Relaxed structures: amorphous Ta57Ga34La9 oxide

A learned potential made each cell by melting and quenching, and DFT then relaxed it at 0 K.

A cell of the glass, with its volume free (Ga11La3O66Ta18), relaxed in r2SCAN+rVV10:
98
Lattice="11.2222 0 0 0 11.2222 0 0 0 11.2222" pbc="T T T"
O 4.288 1.569 0.098
Ta 10.643 6.78 0.291
O 5.219 10.368 0.441
O 11.157 10.515 0.455
O 1.463 2.508 0.598
O 1.044 7.447 0.802
Ta 5.739 8.329 0.816
Ta 3.372 2.993 0.893
Ga 8.236 2.987 0.946
O 6.973 1.659 1.062
O 11.219 4.983 1.131
O 7.353 4.521 1.355
O 5.519 6.579 1.451
O 9.868 2.586 1.658
O 7.291 8.717 1.836
Ta 0.332 3.355 1.894
Ga 4.075 10.665 1.944
O 2.259 10.864 1.939
O 4.762 3.612 2.1
O 9.806 7.067 2.079
La 3.003 7.172 2.18
Ta 0.483 10.374 2.222
O 4.555 8.938 2.439
O 2.326 3.452 2.589
Ta 6.221 4.997 2.739
O 4.751 0.844 2.857
O 9.575 9.722 2.913
O 0.915 8.749 3.057
O 11.002 0.538 3.324
Ta 8.327 8.061 3.274
Ga 11.169 7.214 3.401
O 7.353 6.362 3.513
O 4.373 5.589 3.652
O 1.34 6.063 3.734
O 7.449 0.368 3.827
Ga 3.655 3.858 3.804
O 0.136 3.366 3.876
O 6.746 3.506 3.868
Ta 9.281 11.19 4.156
Ta 5.753 1.132 4.425
O 9.821 7.484 4.586
O 3.02 7.907 4.626
O 7.453 8.764 4.732
O 4.4 2.554 4.945
O 9.296 1.735 5.013
O 2.718 4.36 5.432
O 9.182 4.41 5.377
Ta 2.424 6.296 5.391
O 5.115 11.002 5.416
Ta 10.51 3.121 5.48
Ga 7.505 3.501 5.599
La 4.997 8.727 5.647
O 9.799 10.335 5.722
O 6.673 1.9 6.122
O 6.636 5.001 6.16
La 8.569 6.795 6.343
O 4.048 6.423 6.476
Ga 3.659 3.145 6.552
O 1.031 6.54 6.629
O 0.469 3.874 6.788
O 10.886 1.546 7.038
O 6.408 7.49 7.023
O 2.534 1.931 7.276
Ga 9.929 11.207 7.319
Ta 5.6 5.868 7.487
O 8.354 3.058 7.642
Ga 7.275 1.496 7.841
O 9.905 5.594 7.837
O 4.544 4.082 7.873
O 4.169 8.902 7.962
O 8.237 11.15 8.025
Ta 0.603 5.444 8.238
Ta 1.009 2.351 8.262
O 8.485 8.135 8.464
O 7.293 5.411 8.649
O 1.938 4.035 8.825
O 2.383 6.442 8.78
O 10.421 10.243 8.889
O 10.816 3.652 9.144
Ta 8.961 4.199 9.087
O 6.098 1.439 9.219
O 4.826 6.363 9.229
Ga 3.544 4.937 9.286
Ta 3.302 8.059 9.309
O 1.07 0.975 9.469
O 1.875 9.222 9.59
Ga 7.769 6.831 9.728
Ta 8.733 9.56 9.671
O 0.144 6.358 9.785
Ga 0.696 10.501 10.02
O 8.43 2.974 10.349
O 9.008 5.727 10.543
O 6.861 8.227 10.452
O 7.63 10.773 10.602
O 9.657 8.425 10.863
Ta 6.109 0.75 10.959
O 3.483 4.487 11.057
O 3.958 8.088 11.113

A cell of the glass, with its volume free (Ga11La3O66Ta18), relaxed in r2SCAN+rVV10:
98
Lattice="11.0497 0 0 0 11.0497 0 0 0 11.0497" pbc="T T T"
O 9.604 3.74 0.148
O 3.025 7.881 0.099
O 4.807 0.827 0.204
Ta 6.011 4.938 0.223
Ta 8.445 11.003 0.255
Ga 6.42 7.981 0.42
O 10.288 0.889 0.455
O 2.09 0.319 0.69
La 2.927 2.493 0.743
O 2.081 4.853 0.703
Ta 3.386 9.8 0.695
Ta 3.497 6.292 0.847
Ta 0.446 10.256 0.984
O 7.487 4.888 1.431
O 5.275 6.845 1.401
O 8.035 7.702 1.394
O 7.131 10.07 1.358
O 8.059 1.539 1.473
Ta 9.736 2.521 1.504
O 9.639 9.752 1.516
O 4.641 4.411 1.614
O 10.606 5.851 1.717
O 1.765 9.138 1.719
Ga 8.789 6.078 1.834
O 0.623 3.009 1.864
O 4.374 10.037 2.191
Ta 1.022 4.857 2.323
O 2.412 6.411 2.585
O 4.155 2.142 2.724
La 5.917 0.735 2.834
Ta 8.18 9.123 2.87
O 0.333 10.952 3.026
O 9.351 3.218 3.189
O 6.448 3.307 3.496
Ta 4.622 3.862 3.572
O 2.536 4.041 3.641
O 8.681 5.972 3.73
O 6.711 8.391 3.714
O 8.09 10.812 3.806
Ga 8.005 4.199 3.944
O 9.618 8.548 4.045
O 5.008 5.648 4.069
O 0.391 5.229 4.179
Ga 2.473 7.145 4.269
O 0.811 7.926 4.436
Ga 10.277 6.696 4.534
Ta 0.175 9.865 4.462
Ga 5.593 7.271 4.605
O 3.94 8.23 4.558
O 4.486 0.173 5.092
Ga 1.726 4.472 5.288
O 6.631 1.283 5.398
O 4.467 3.097 5.434
Ga 3.495 9.779 5.424
O 1.708 10.181 5.517
O 10.164 10.912 5.587
Ta 8.264 0.327 5.767
O 8.058 4.07 5.764
O 2.635 6.057 5.784
O 10.373 6.28 6.336
O 6.316 7.036 6.271
Ta 4.87 1.557 6.381
O 1.328 3.369 6.624
O 7.78 9.916 6.711
O 8.629 1.6 7.096
O 3.565 9.354 7.216
O 3.15 1.522 7.26
Ta 7.804 3.37 7.415
Ga 2.981 6.582 7.587
O 6.048 2.415 7.778
O 10.311 8.974 7.802
O 1.444 7.582 7.924
Ta 10.576 7.052 7.969
O 6.723 4.901 8.086
Ta 6.553 6.747 8.088
Ta 2.391 3.128 8.207
O 2.996 4.85 8.179
O 8.508 7.203 8.177
La 1.358 10.044 8.166
O 5.269 0.134 8.295
O 4.561 7.291 8.339
Ga 8.434 9.151 8.274
O 9.25 3.813 8.428
O 6.573 8.74 8.651
Ta 4.735 9.374 8.757
O 10.85 5.873 9.392
O 3.769 2.505 9.53
O 0.995 2.992 9.48
Ta 5.577 1.578 9.725
Ga 10.548 4.098 9.658
O 3.186 10.077 9.679
O 8.741 9.784 9.946
O 7.345 0.912 10.041
O 6.703 6.505 10.25
O 0.488 9.659 10.308
O 6.227 3.288 10.432
O 4.298 5.419 10.421
O 5.178 9.151 10.735

A cell of the glass, with its volume free (Ga11La3O66Ta18), relaxed in r2SCAN+rVV10:
98
Lattice="11.127 0 0 0 11.127 0 0 0 11.127" pbc="T T T"
Ta 9.148 6.942 0.005
Ga 3.906 8.758 0.129
Ta 4.618 5.426 0.22
O 8.492 10.231 0.249
O 10.48 8.245 0.343
O 10.985 2.712 0.486
O 0.363 11.061 0.491
O 5.34 2.374 0.9
O 8.296 1.675 1.004
O 9.544 5.313 1.036
O 6.061 6.092 1.193
O 2.592 1.363 1.377
Ta 3.784 2.888 1.629
O 8.203 7.451 1.653
Ta 10.586 3.893 1.815
O 3.934 4.789 1.91
O 3.649 8.946 1.911
O 6.68 10.565 2.278
Ta 7.922 0.747 2.548
O 1.221 4.043 2.482
O 0.925 9.691 2.583
La 0.445 0.853 2.799
Ta 6.984 6.618 2.847
O 9.888 2.729 3.013
O 1.865 6.893 3.039
Ta 2.29 8.677 3.128
O 9.5 10.939 3.051
O 6.28 4.867 3.443
O 4.295 2.662 3.529
O 7.075 2.071 3.594
O 6.011 7.979 3.573
O 4.593 10.893 3.732
Ga 1.572 5.292 3.812
Ga 6.125 9.783 3.941
O 8.289 6.256 4.25
O 11.031 5.606 4.546
O 2.089 1.255 4.606
Ta 4.041 1.145 4.729
Ta 6.31 3.473 4.662
O 9.932 8.274 4.844
O 2.575 9.459 4.837
Ga 9.438 10.032 4.8
O 7.637 10.565 4.802
O 2.919 4.705 4.873
O 11.117 10.858 5.017
Ta 9.712 6.536 5.464
O 7.866 3.803 5.581
O 5.542 1.787 5.702
O 3.668 7.22 5.848
O 5.459 9.523 5.874
Ta 1.5 0.013 6.09
O 5.264 4.386 6.093
O 3.521 0.153 6.419
Ta 3.56 5.407 6.458
Ta 3.746 9.028 6.452
O 8.914 1.728 6.875
O 9.294 10.173 6.939
La 6.847 0.226 6.959
O 9.965 4.925 6.993
O 8.324 7.355 6.994
O 1.824 5.505 7.15
O 10.852 7.289 7.118
O 1.721 9.532 7.106
O 0.652 1.119 7.297
Ta 8.608 3.6 7.427
Ga 10.065 0.564 7.697
O 5.205 6.29 7.83
Ga 9.776 8.612 7.827
O 6.773 2.706 8.031
O 3.71 3.923 8.014
O 7.455 5.084 8.027
Ga 5.625 4.228 8.098
Ta 6.921 6.988 8.245
O 3.738 8.758 8.28
Ta 0.356 5.866 8.375
O 6.598 8.929 8.356
Ga 1.905 8.879 8.915
O 0.076 9.49 9.04
O 0.787 4.046 9.147
O 9.309 3.196 9.178
O 1.403 7.112 9.247
Ga 2.533 3.379 9.331
O 6.856 0.287 9.419
O 10.046 0.694 9.537
O 8.901 8.838 9.477
O 10.01 6.122 9.634
O 1.725 1.706 9.7
Ga 10.961 2.426 9.78
O 5.664 4.481 10.028
O 7.415 6.952 10.107
Ta 7.103 9.703 10.082
La 7.152 2.506 10.413
O 2.636 9.873 10.43
Ta 10.258 10.016 10.665
O 3.792 6.978 10.793
Ga 2.049 0.426 10.984
O 3.249 3.822 10.965
O 5.609 9.302 11.029

A cell of the glass, with its volume free (Ga11La2O67Ta19), relaxed in r2SCAN+rVV10:
99
Lattice="10.9746 0 0 0 10.9746 0 0 0 10.9746" pbc="T T T"
O 10.847 0.417 0.338
O 2.676 10.893 0.401
O 5.161 2.987 0.599
O 2.374 4.689 0.72
O 10.749 5.443 0.77
Ga 1.482 1.39 0.891
Ta 4.266 4.919 0.865
O 5.573 10.609 1.186
O 6.174 5.137 1.543
Ga 2.324 7.5 1.524
Ta 9.306 0.331 1.647
O 0.704 3.016 1.633
O 4.058 6.66 1.58
O 0.443 7.949 1.61
Ta 6.929 3.154 1.662
O 7.88 1.536 1.776
O 8.885 6.748 2.073
Ta 3.865 10.652 2.068
O 8.758 9.646 2.193
O 3.212 8.953 2.427
O 2.514 1.084 2.506
O 3.774 4.025 2.623
Ga 1.928 4.209 2.628
O 8.153 4.179 2.61
Ta 10.734 6.492 2.666
O 1.745 6.107 2.843
Ta 7.28 5.972 3.016
O 6.626 7.796 3.002
O 10.252 1.104 3.068
O 5.924 2.627 3.219
O 10.544 4.639 3.476
Ga 10.769 2.767 3.596
O 4.442 0.14 3.781
Ga 7.625 9.199 3.774
O 7.072 10.939 4.029
O 5.751 5.472 4.131
La 4.36 7.43 4.102
O 1.575 3.056 4.166
Ga 4.641 4.023 4.243
Ga 2.731 1.58 4.375
O 10.483 6.879 4.471
Ta 6.003 1.301 4.711
O 8.188 5.891 4.682
O 8.924 8.944 5.018
O 4.242 2.436 5.077
O 3.402 5.198 5.195
O 9.895 3.171 5.315
Ta 9.823 5.184 5.354
O 2.824 8.557 5.366
O 6.146 8.642 5.376
O 7.23 2.423 5.562
O 2.219 0.389 5.663
O 9.261 0.31 6.22
Ga 8.814 2.055 6.338
O 0.54 5.413 6.264
O 5.529 0.627 6.477
O 0.427 9.305 6.492
Ta 2.318 9.762 6.614
Ta 2.283 5.035 6.668
Ta 9.557 9.525 6.665
O 8.883 5.045 7.072
Ta 6.124 8.623 7.203
O 4.375 9.467 7.307
O 2.224 3.336 7.351
O 8.209 8.16 7.456
O 2.725 6.634 7.559
O 5.983 6.821 7.666
Ga 7.772 6.32 7.841
Ta 4.961 0.391 8.219
O 8.936 2.155 8.229
O 2.972 0.28 8.315
O 6.901 3.862 8.351
O 6.679 10.13 8.381
O 0.534 1.174 8.539
O 4.319 2.31 8.542
O 2.018 9.01 8.482
Ga 2.247 2.006 8.589
O 9.648 10.176 8.637
O 10.567 4.473 9.046
Ta 1.675 7.116 9.135
O 10.858 7.396 9.151
Ta 8.763 3.911 9.261
Ta 9.966 0.865 9.432
O 1.761 5.285 9.511
O 6.168 1.204 9.619
Ta 5.667 3.213 9.604
O 8.301 5.832 9.574
O 4.716 10.006 9.797
Ga 2.889 9.797 9.906
O 4.69 4.847 9.954
O 1.853 2.505 10.356
O 9.909 2.743 10.509
Ta 6.58 10.283 10.518
O 7.14 8.564 10.642
O 8.395 0.088 10.747
O 7.472 3.406 10.702
Ta 0.612 4.132 10.685
O 2.505 7.968 10.679
La 9.27 7.665 10.812

A cell of the glass, with its volume free (Ga11La3O66Ta18), relaxed in r2SCAN+rVV10:
98
Lattice="11.1077 0 0 0 11.1077 0 0 0 11.1077" pbc="T T T"
O 0.212 4.576 0.124
O 3.438 0.7 0.206
Ta 4.359 7.171 0.229
O 5.8 2.571 0.371
Ga 1.935 4.737 0.579
O 9.082 8.17 0.557
O 1.369 9.909 0.838
Ga 8.386 9.945 0.969
O 3.927 8.749 1.276
Ga 3.14 10.422 1.315
O 5.547 0.347 1.484
O 9.827 2.79 1.635
O 7.615 6.098 1.561
O 9.888 10.856 1.584
Ta 8.62 4.417 1.663
O 4.441 6.236 1.971
Ga 0.115 9.761 2.193
O 2.341 4.458 2.341
Ta 8.848 7.295 2.415
Ta 6.022 1.927 2.509
O 7.326 3.363 2.527
O 9.898 5.612 2.472
O 7.74 0.762 2.626
Ga 9.538 1.271 2.644
O 7.812 9.111 2.598
O 10.674 8.114 2.781
O 4.71 3.178 3.041
O 3.465 10.712 3.118
Ta 3.776 4.924 3.4
O 0.78 11.015 3.355
La 4.332 8.178 3.591
Ga 7.173 10.48 3.845
O 2.823 6.469 4.125
O 5.892 0.89 4.221
O 8.241 6.793 4.162
O 5.553 5.99 4.299
O 9.774 1.119 4.44
Ta 2.195 10.775 4.539
O 2.318 8.954 4.745
La 0.632 7.186 4.83
O 6.042 9.205 4.757
O 7.442 4.023 5.343
O 3.443 4.254 5.259
Ta 7.074 5.867 5.386
O 10.59 9.187 5.384
O 8.093 10.397 5.537
O 3.26 0.874 5.695
Ta 10.074 10.907 5.77
Ga 5.07 0.97 5.897
O 0.86 0.377 5.951
O 10.67 5.71 6.217
O 7.544 7.427 6.546
O 5.612 2.524 6.643
Ta 6.862 9.214 6.617
Ta 3.818 5.165 6.871
O 5.664 5.578 6.885
O 5.401 10.582 7.011
Ta 7.244 3.234 7.193
O 2.757 9.891 7.247
O 2.773 6.637 7.315
Ga 2.034 0.554 7.353
O 8.374 1.829 7.438
O 8.244 5 7.431
O 5.417 8.124 7.577
O 9.942 11.082 7.634
Ta 10.182 5.377 7.958
O 2.072 2.181 8.181
O 7.756 9.706 8.2
Ta 4.181 9.354 8.28
O 3.856 4.236 8.431
O 10.285 3.617 8.74
O 0.697 5.775 8.735
O 6.51 3.884 8.913
Ta 8.521 0.318 8.977
La 6.868 6.44 8.978
O 9.246 6.826 8.955
O 6.766 1.157 9.139
Ga 1.953 6.973 9.22
O 1.808 11.074 9.271
O 4.415 1.834 9.406
O 3.492 8.044 9.554
O 0.64 8.269 9.696
O 4.821 10.301 9.74
Ta 2.431 1.778 9.993
Ta 4.969 3.637 10.022
Ga 9.908 8.155 9.987
O 9.881 10.045 10
O 9.329 1.488 10.196
Ga 0.657 10.067 10.205
Ta 5.642 0.642 10.631
Ta 10.302 3.113 10.577
O 5.099 5.431 10.577
O 5.95 7.801 10.648
O 3.052 3.5 10.815
O 7.399 10.732 10.793
O 0.771 2 10.859
O 8.655 4.245 10.914
O 2.547 6.314 10.951

A cell of the glass, with its volume free (Ga11La3O66Ta18), relaxed in r2SCAN+rVV10:
98
Lattice="11.2682 0 0 0 11.2682 0 0 0 11.2682" pbc="T T T"
O 10.456 5.366 0.095
O 5.492 2.942 0.438
O 6.565 0.299 0.626
O 3.852 5.144 0.641
O 2.654 2.455 0.8
O 8.43 7.117 1
O 9.812 2.979 1.1
O 10.989 10.77 1.444
Ta 4.134 3.486 1.546
O 3.916 7.585 1.478
La 6.345 6.355 1.561
O 2.288 9.677 1.913
Ta 6.261 0.586 2.357
O 4.563 1.604 2.52
Ga 3.913 8.985 2.643
Ta 9.77 3.76 2.845
O 5.427 4.437 2.762
Ta 0.91 10.426 2.829
O 7.227 2.158 2.964
O 8.17 4.682 3.022
O 5.905 8.063 2.985
O 5.064 10.404 2.993
O 11.153 4.882 3.174
O 2.897 3.464 3.326
O 7.549 10.662 3.33
O 1.602 0.74 3.426
Ga 3.205 1.709 3.795
Ta 6.584 3.615 4.076
O 9.9 2.554 4.247
O 0.06 9.333 4.183
Ta 6.554 9.342 4.206
O 3.169 8.882 4.355
O 5.211 2.718 4.947
La 1.481 4.593 4.871
O 7.843 8.112 5
O 6.674 5.332 5.084
O 3.284 0.802 5.415
O 5.274 7.605 5.531
O 5.755 10.282 5.612
O 2.834 6.27 5.659
O 1.174 2.424 5.848
O 7.542 2.967 5.799
Ga 9.326 2.85 5.972
O 10.782 7.075 5.989
Ta 3.36 7.963 5.965
Ta 11.165 8.923 6.043
Ta 6.907 6.86 6.122
O 0.361 10.898 6.358
Ga 4.629 0.058 6.511
O 10.455 4.281 6.493
Ta 1.714 0.815 6.645
O 1.614 8.591 6.681
Ga 5.804 2.943 6.818
O 4.338 4.127 7.02
O 9.637 9.292 7.202
O 8.318 5.928 7.302
Ga 10.17 5.958 7.303
O 10.072 1.845 7.361
O 6.945 8.528 7.423
O 5.351 1.312 7.536
O 1.553 4.537 7.504
O 3.08 10.881 7.558
Ga 0.261 3.155 7.682
O 4.174 8.534 7.677
O 5.979 6.394 7.966
O 7.741 0.134 8.093
O 1.485 1.755 8.33
O 6.65 3.452 8.433
Ta 3.212 4.38 8.447
Ta 8.156 9.563 8.411
Ga 7.186 5.146 8.643
Ga 9.144 1.103 8.732
O 10.722 6.379 9.018
Ta 5.492 8.079 9.003
O 3.581 6.041 9.189
O 10.586 3.613 9.308
Ga 2.978 10.088 9.264
O 3.837 2.832 9.4
O 6.372 9.663 9.524
O 8.507 8.035 9.567
O 1.214 9.818 9.661
O 9.663 10.763 9.655
La 5.893 1.456 9.862
O 1.756 3.943 10.007
O 8.441 2.149 10.081
Ga 0.639 5.402 10.122
O 3.814 8.657 10.112
O 3.395 0.41 10.19
Ta 2.24 1.947 10.33
O 8.118 5.137 10.267
O 5.595 6.959 10.591
O 0.604 0.987 10.692
Ta 9.362 3.708 10.667
Ta 9.558 7.114 10.849
Ta 11.157 10.435 10.772
O 1.636 6.724 10.957
Ta 3.464 6.88 11.058
O 10.632 8.581 11.226
